Relaxed surfaces of NdTlSe2 (R-3m)

Miller indices refer to the conventional cell with roughly a = 4.2 Å, c = 22.6 Å. A slab's termination, or an adsorbate's site, needn't be the most stable one. Unless it was free, the lattice is the bulk crystal's, which may come from another functional.

A (0001) slab (4 Nd, 8 Se and 4 Tl atoms), relaxed in r2SCAN+rVV10:
16
Lattice="4.2216 0 0 0 7.312 0 0 0 30.6892" pbc="T T F"
Tl 0 0.092 7.974
Se 0 2.426 9.836
Se 2.111 6.12 9.778
Nd 2.111 1.236 11.485
Nd 0 4.858 11.451
Se 2.111 3.687 13.128
Se 0 7.283 13.138
Tl 2.111 6.105 15.326
Tl 0 2.426 15.363
Se 2.111 1.247 17.551
Se 0 4.843 17.561
Nd 2.111 3.672 19.238
Nd 0 7.295 19.205
Se 0 2.411 20.911
Se 2.111 6.104 20.854
Tl 2.111 1.127 22.715

A (0001) slab (6 Nd, 12 Se and 6 Tl atoms), relaxed in r2SCAN+rVV10 with the first 10 atoms held:
24
Lattice="4.2216 0 0 0 7.312 0 0 0 38.2738" pbc="T T F"
Tl 0 2.437 15.345
Tl 2.111 6.093 15.345
Se 2.111 1.219 17.498
Se 0 4.875 17.498
Nd 0 0 19.137
Nd 2.111 3.656 19.137
Se 0 2.437 20.775
Se 2.111 6.093 20.775
Tl 2.111 1.219 22.929
Tl 0 4.875 22.929
Tl 0 0.105 7.973
Se 0 2.427 9.835
Se 2.111 6.119 9.772
Nd 0 4.862 11.448
Nd 2.111 1.233 11.482
Se 2.111 3.687 13.124
Se 0 7.283 13.138
Se 0 0.029 25.136
Se 2.111 3.625 25.15
Nd 0 2.45 26.825
Nd 2.111 6.079 26.792
Se 0 4.885 28.439
Se 2.111 1.193 28.502
Tl 0 7.207 30.301
